Relaxed structures from a DFT study of a free-standing (010) film of 6 cation layers cut from monoclinic (P21/c) Hf0.5Zr0.5O2; Hf and Zr in alternate planes, with 3 H2O taken up on each face per 27 Å² cell

They can include metastable forms, forms that only their symmetry keeps from distorting, and reference structures, such as a clean host or a free molecule. Many lattices were held, and may come from another functional. Learned potentials proposed many of the starting structures, and made any amorphous part.

A film (12 H, 6 Hf, 30 O and 6 Zr atoms), relaxed in r2SCAN+rVV10:
54
Lattice="5.1073 0 0 0.8419 5.2008 0 0 0 35.4" pbc="T T F"
H 2.106 3.914 7.006
O 2.615 4.293 7.725
H 2.04 4.985 8.146
H 3.039 3.086 9.113
H 3.939 5.084 9.117
O 0.566 0.812 9.322
H 4.825 1.29 9.293
O 3.323 2.515 9.853
H 1.2 4.274 9.866
O 3.785 5.153 10.064
O 0.899 3.475 10.341
Zr 1.712 1.535 10.886
Hf 4.263 3.687 11.449
O 5.038 1.766 11.953
O 2.301 0.104 12.433
O 2.725 2.709 12.534
O 5.452 4.355 12.977
Zr 3.899 1.1 13.553
Hf 2.1 4.138 14.005
O 0.551 0.872 14.584
O 3.254 2.534 15.039
O 3.671 5.114 15.133
O 0.956 3.484 15.565
Zr 1.682 1.535 16.17
Hf 4.311 3.706 16.602
O 5.019 1.771 17.185
O 2.325 0.107 17.649
O 2.745 2.73 17.74
O 5.465 4.36 18.162
Zr 3.894 1.107 18.776
Hf 2.108 4.136 19.206
O 0.561 0.873 19.78
O 3.25 2.536 20.255
O 3.676 5.111 20.349
O 0.95 3.485 20.765
Zr 1.675 1.536 21.372
Hf 4.316 3.696 21.821
O 5.01 1.762 22.374
O 2.304 0.082 22.853
O 2.725 2.721 22.95
O 5.474 4.348 23.4
Zr 3.844 1.077 23.932
Hf 2.138 4.125 24.481
O 0.501 0.845 25.024
O 3.339 2.546 25.324
H 0.802 1.648 25.494
O 3.731 5.079 25.535
O 0.978 3.393 26.01
H 5.229 3.856 26.04
H 2.602 0.449 26.272
H 3.462 2.484 26.276
H 1.592 2.388 27.211
O 2.166 1.703 27.647
H 1.669 1.362 28.394

A film (12 H, 6 Hf, 30 O and 6 Zr atoms), relaxed in r2SCAN+rVV10:
54
Lattice="5.1073 0 0 0.8419 5.2008 0 0 0 35.3" pbc="T T F"
H 2.118 3.92 6.975
O 2.621 4.292 7.704
H 2.044 4.982 8.124
H 3.039 3.087 9.091
H 3.938 5.086 9.096
O 0.564 0.809 9.304
H 4.822 1.286 9.275
O 3.322 2.517 9.833
H 1.198 4.278 9.846
O 3.783 5.157 10.043
O 0.896 3.476 10.316
Zr 1.71 1.539 10.865
Hf 4.262 3.692 11.428
O 5.037 1.773 11.933
O 2.3 0.11 12.412
O 2.723 2.715 12.513
O 5.451 4.363 12.953
Zr 3.897 1.107 13.531
Hf 2.098 4.145 13.983
O 0.548 0.878 14.563
O 3.251 2.54 15.018
O 3.669 5.121 15.111
O 0.953 3.49 15.542
Zr 1.68 1.543 16.148
Hf 4.309 3.714 16.58
O 5.017 1.78 17.165
O 2.322 0.116 17.628
O 2.742 2.738 17.717
O 5.462 4.37 18.139
Zr 3.891 1.116 18.754
Hf 2.104 4.144 19.185
O 0.556 0.88 19.761
O 3.247 2.544 20.232
O 3.672 5.121 20.327
O 0.945 3.49 20.742
Zr 1.671 1.544 21.351
Hf 4.311 3.71 21.799
O 5.005 1.77 22.356
O 2.304 0.1 22.836
O 2.729 2.741 22.922
O 5.478 4.352 23.375
Zr 3.839 1.095 23.914
Hf 2.114 4.117 24.465
O 0.527 0.862 24.988
O 3.248 2.512 25.317
H 0.804 1.654 25.49
O 3.758 5.026 25.505
H 4.446 4.36 25.752
O 0.856 3.451 25.964
H 3.208 2.305 26.268
H 1.219 3.215 26.824
H 2.601 0.674 26.96
O 2.525 1.37 27.664
H 3.18 1.13 28.325
